Relaxed surfaces of C3Hf2Zr2Hg2 (P-3m1)

Miller indices refer to the conventional cell with roughly a = 3.3 Å, c = 14.9 Å. A slab's termination, or an adsorbate's site, needn't be the most stable one. Unless it was free, the lattice is the bulk crystal's, which may come from another functional.

A (01-13) slab (12 C, 8 Hf, 8 Hg and 8 Zr atoms), relaxed in RPBE:
36
Lattice="3.3617 0 0 -1.6809 17.5522 0 0 0 23.7497" pbc="T T F"
Hg 1.681 7.188 7.255
Hg 0 4.332 7.842
Zr 0 9.844 7.819
C 1.681 11.238 7.979
Hf 0 12.953 8.304
C 1.681 14.512 8.251
C 0 0.247 8.361
Zr 1.681 1.688 8.48
Hf 0 16.077 8.465
Zr 1.681 11.161 10.335
Hg 1.681 5.932 10.483
Hg 0 8.526 10.451
C 0 12.717 10.553
C 1.681 1.844 10.738
Hf 1.681 14.404 10.65
C 0 16.046 10.68
Hf 0 0.108 10.767
Zr 0 3.37 10.915
Zr 0 12.734 12.835
C 1.681 14.259 13.011
Hf 0 15.996 12.983
C 0 0.058 13.07
Hf 1.681 1.7 13.099
C 0 3.387 13.196
Hg 0 7.577 13.299
Hg 1.681 10.171 13.267
Zr 1.681 4.942 13.415
Hf 0 0.027 15.284
Zr 1.681 14.416 15.27
Hf 0 3.151 15.446
C 0 15.856 15.389
C 1.681 1.591 15.498
C 1.681 4.866 15.771
Zr 0 6.259 15.931
Hg 0 11.772 15.908
Hg 1.681 8.915 16.494

A (01-13) slab with O added as an adsorbate (24 C, 16 Hf, 16 Hg, 1 O and 16 Zr atoms), relaxed in RPBE with the first 36 atoms held:
73
Lattice="6.7234 0 0 -1.6809 17.5522 0 0 0 23.7497" pbc="T T F"
Hg 1.681 7.188 6.005
Hg 5.043 7.188 6.005
Hg 0 4.332 6.592
Hg 3.362 4.332 6.592
Zr 0 9.844 6.569
Zr 3.362 9.844 6.569
C 1.681 11.238 6.729
C 5.043 11.238 6.729
C 1.681 14.512 7.001
C 5.043 14.512 7.001
C 0 0.247 7.111
C 3.362 0.247 7.111
Hf 0 12.953 7.054
Hf 3.362 12.953 7.054
Zr 1.681 1.688 7.23
Zr 5.043 1.688 7.23
Hf 0 16.077 7.215
Hf 3.362 16.077 7.215
Zr 1.681 11.161 9.085
Zr 5.043 11.161 9.085
Hg 1.681 5.932 9.233
Hg 5.043 5.932 9.233
Hg 0 8.526 9.201
Hg 3.362 8.526 9.201
C 0 12.717 9.303
C 3.362 12.717 9.303
Hf 1.681 14.404 9.4
Hf 5.043 14.404 9.4
C 0 16.046 9.43
C 3.362 16.046 9.43
Hf 0 0.108 9.517
Hf 3.362 0.108 9.517
C 1.681 1.844 9.488
C 5.043 1.844 9.488
Zr 0 3.37 9.665
Zr 3.362 3.37 9.665
Zr 0.003 12.724 11.575
Zr 3.358 12.725 11.576
Hf 0 15.988 11.726
Hf 3.362 15.989 11.726
C 0 0.053 11.814
C 3.362 0.054 11.815
Hf 1.681 1.686 11.84
Hf 5.043 1.692 11.844
C 5.043 14.248 11.76
C 1.681 14.257 11.755
C -0.005 3.389 11.957
C 3.367 3.389 11.957
Hg 1.682 10.178 12.048
Hg 5.045 10.163 11.992
Zr 1.681 4.93 12.147
Zr 5.043 4.951 12.231
Hg 0.022 7.577 12.158
Hg 3.339 7.577 12.156
Hf 0 0.017 14.026
Hf 3.362 0.016 14.031
Zr 1.681 14.423 14.011
Zr 5.043 14.429 14.022
C 0.001 15.863 14.138
C 3.361 15.863 14.138
C 1.682 1.569 14.24
C 5.042 1.564 14.237
Hf -0.005 3.128 14.203
Hf 3.367 3.129 14.203
C 1.681 4.74 14.406
C 5.042 4.825 14.539
Hg -0.098 11.913 14.711
Hg 3.46 11.909 14.706
Zr 0.127 6.229 14.862
Zr 3.235 6.23 14.86
Hg 5.044 8.897 15.075
O 1.681 7.12 15.838
Hg 1.679 9.86 15.967

A (01-13) slab with O added as an adsorbate (24 C, 16 Hf, 16 Hg, 1 O and 16 Zr atoms), relaxed in RPBE with the first 36 atoms held:
73
Lattice="6.7234 0 0 -1.6809 17.5522 0 0 0 23.7497" pbc="T T F"
Hg 1.681 7.188 6.005
Hg 5.043 7.188 6.005
Hg 0 4.332 6.592
Hg 3.362 4.332 6.592
Zr 0 9.844 6.569
Zr 3.362 9.844 6.569
C 1.681 11.238 6.729
C 5.043 11.238 6.729
C 1.681 14.512 7.001
C 5.043 14.512 7.001
C 0 0.247 7.111
C 3.362 0.247 7.111
Hf 0 12.953 7.054
Hf 3.362 12.953 7.054
Zr 1.681 1.688 7.23
Zr 5.043 1.688 7.23
Hf 0 16.077 7.215
Hf 3.362 16.077 7.215
Zr 1.681 11.161 9.085
Zr 5.043 11.161 9.085
Hg 1.681 5.932 9.233
Hg 5.043 5.932 9.233
Hg 0 8.526 9.201
Hg 3.362 8.526 9.201
C 0 12.717 9.303
C 3.362 12.717 9.303
Hf 1.681 14.404 9.4
Hf 5.043 14.404 9.4
C 0 16.046 9.43
C 3.362 16.046 9.43
Hf 0 0.108 9.517
Hf 3.362 0.108 9.517
C 1.681 1.844 9.488
C 5.043 1.844 9.488
Zr 0 3.37 9.665
Zr 3.362 3.37 9.665
Zr 3.361 12.731 11.558
Zr 0 12.76 11.739
C 1.68 14.277 11.745
C 5.045 14.277 11.745
Hf 0 16.019 11.713
Hf 3.361 15.991 11.74
C -0.004 0.059 11.817
C 3.366 0.059 11.817
Hf 1.681 1.701 11.846
Hf 5.042 1.693 11.848
C 0.001 3.383 11.952
C 3.361 3.383 11.952
Hg 1.682 10.12 11.977
Hg 5.044 10.122 11.977
Hg -0.002 7.596 12.13
Hg 3.361 7.56 12.065
Zr 1.679 4.937 12.173
Zr 5.045 4.936 12.175
O 0 12.948 13.918
Zr 1.607 14.369 13.979
Zr 5.117 14.369 13.979
Hf 1.688 17.549 14.032
Hf 5.036 17.547 14.031
C 0 15.893 14.089
C 5.043 1.58 14.239
Hf 0.002 3.121 14.203
Hf 3.36 3.129 14.203
C 3.362 15.857 14.154
C 1.68 1.581 14.257
C 1.684 4.83 14.533
C 5.04 4.829 14.534
Hg 3.362 11.57 14.552
Zr 0 6.214 14.711
Zr 3.362 6.225 14.686
Hg 1.742 8.728 15.478
Hg 4.979 8.727 15.481
Hg -0.013 11.057 16.897

A (01-13) slab (24 C, 16 Hf, 16 Hg and 16 Zr atoms), relaxed in RPBE with the first 36 atoms held:
72
Lattice="6.7234 0 0 -1.6809 17.5522 0 0 0 23.7497" pbc="T T F"
Hg 1.681 7.188 6.005
Hg 5.043 7.188 6.005
Hg 0 4.332 6.592
Hg 3.362 4.332 6.592
Zr 0 9.844 6.569
Zr 3.362 9.844 6.569
C 1.681 11.238 6.729
C 5.043 11.238 6.729
C 1.681 14.512 7.001
C 5.043 14.512 7.001
C 0 0.247 7.111
C 3.362 0.247 7.111
Hf 0 12.953 7.054
Hf 3.362 12.953 7.054
Zr 1.681 1.688 7.23
Zr 5.043 1.688 7.23
Hf 0 16.077 7.215
Hf 3.362 16.077 7.215
Zr 1.681 11.161 9.085
Zr 5.043 11.161 9.085
Hg 1.681 5.932 9.233
Hg 5.043 5.932 9.233
Hg 0 8.526 9.201
Hg 3.362 8.526 9.201
C 0 12.717 9.303
C 3.362 12.717 9.303
Hf 1.681 14.404 9.4
Hf 5.043 14.404 9.4
C 0 16.046 9.43
C 3.362 16.046 9.43
Hf 0 0.108 9.517
Hf 3.362 0.108 9.517
C 1.681 1.844 9.488
C 5.043 1.844 9.488
Zr 0 3.37 9.665
Zr 3.362 3.37 9.665
Zr -0.001 12.734 11.585
Zr 3.362 12.734 11.585
Hf 0 15.995 11.733
Hf 3.362 15.995 11.733
C 0 0.059 11.82
C 3.362 0.059 11.82
C 1.681 14.26 11.76
C 5.043 14.26 11.759
Hf 1.681 1.702 11.85
Hf 5.043 1.701 11.85
C 0 3.39 11.95
C 3.362 3.39 11.95
Hg 1.683 10.176 12.022
Hg 5.044 10.178 12.012
Hg 0.001 7.592 12.069
Hg 3.36 7.592 12.069
Zr 1.682 4.949 12.17
Zr 5.043 4.948 12.169
Hf 0 0.024 14.035
Hf 3.362 0.024 14.035
Zr 1.681 14.409 14.019
Zr 5.043 14.409 14.019
C 0 15.853 14.142
C 3.362 15.853 14.142
Hf 0 3.149 14.199
Hf 3.361 3.149 14.2
C 1.681 1.59 14.251
C 5.043 1.59 14.25
C 1.681 4.863 14.525
C 5.043 4.865 14.524
Zr 0 6.26 14.692
Zr 3.362 6.26 14.693
Hg 0 11.762 14.66
Hg 3.361 11.762 14.66
Hg 1.68 8.902 15.25
Hg 5.042 8.909 15.255
